CsLi2AsO4 (I-42m)

This crystal was derived from CsK2AsO4 (I-42m; itself a constructed crystal) by replacing K by Li.

VASP relaxed the cell in HSE06, with PBE PAW potentials (Li_sv, O, As, Cs_sv), a 520 eV cutoff, Gaussian smearing of 0.02 eV, 25% exact exchange screened at 0.2 1/Å, and energies, forces and stresses corrected to twice the k-points along each axis by r2SCAN's change. A copy was also relaxed with r2SCAN (VASP), the machine-learned potential MACE-MPA-0+D3(BJ) and PBEsol (Quantum ESPRESSO).

Computing times, on virtual CPUs of a shared Intel Xeon server
Method | k-points | One run
HSE06 (VASP) | 3×3×3 | not given
PBEsol (Quantum ESPRESSO) | 5×5×5 | 2.1 min on 1 CPU
r2SCAN (VASP) | 5×5×5 | not given
r2SCANh (VASP) | 3×3×3 | not given
HSE06+BSE (VASP) | 5×5×5 | not given
MACE-MPA-0+D3(BJ) | n/a | under 1 s on 1 CPU
One run is the wall time to compute the 8-atom cell from scratch, at fixed geometry with those k-points, plus any analysis of its bands, orbitals and charges, which differs between methods. Semilocal runs correct the energies, forces and stresses of HSE06 (VASP) for a coarse k-mesh, and a single run's time leaves them out. The time of a method with +BSE in its name includes its semilocal bands and screening, but not the run whose gap it borrows.

A machine-learned potential finds that this structure, once disturbed, distorts and gains at least 125 meV per atom. The HSE06 k-mesh is coarse, which can put its gap about 0.05 eV off.

Tetragonal, I-42m (No. 121), with a = 5.563 Å, c = 7.677 Å
O 8i (0.172, 0.172, 0.365)
Li 4d (0, 1/2, 1/4)
As 2b (0, 0, 1/2)
Cs 2a (0, 0, 0)

As has 4 O at 1.70 Å.

At 0 K, MACE-MPA-0+D3(BJ) finds it unstable, with imaginary vibration in a supercell of 64 atoms (down to 87i cm⁻¹).

Band gap (eV): HSE06 gives 5.33, r2SCAN gives 4.18, PBEsol gives 3.39
Formation energy (eV/atom): HSE06 gives −1.767, r2SCAN gives −1.878, MACE-MPA-0+D3(BJ) gives −1.896, PBEsol gives −1.726
Volume per atom (Å³): HSE06 gives 14.85, r2SCAN gives 14.77, MACE-MPA-0+D3(BJ) gives 14.80, PBEsol gives 14.62
Harmonic-mean electron mass (m_e): r2SCAN gives 0.502

In HSE06 the gap is direct; the valence edge is mainly O p; the conduction edge is mainly O s and O p. Excitons were added by the Bethe-Salpeter equation (HSE06+BSE, in VASP), on PBEsol bands moved rigidly to the gap of HSE06. In tests, such excitons' binding energies lay up to 35% above those of published calculations. The ions are held still. In a polar crystal their screening weakens the real binding, at times severalfold if it is well under 1 eV. The equation's k-mesh and limited bands can put its refractive index 5% off, or 10% near the absorption edge. HSE06's gap is often 1 to 3 eV too narrow in a wide-gap crystal, and about 1 eV in a thin film, which puts the excitons too low by as much, and an index up to 15% too high. In HSE06+BSE, the lowest direct exciton's binding energy is 1.07 eV, the lowest bright exciton's energy is 4.26 eV and the mean refractive index at 589 nm is 1.83. The binding energy counts from the smallest direct gap, and that exciton is bright.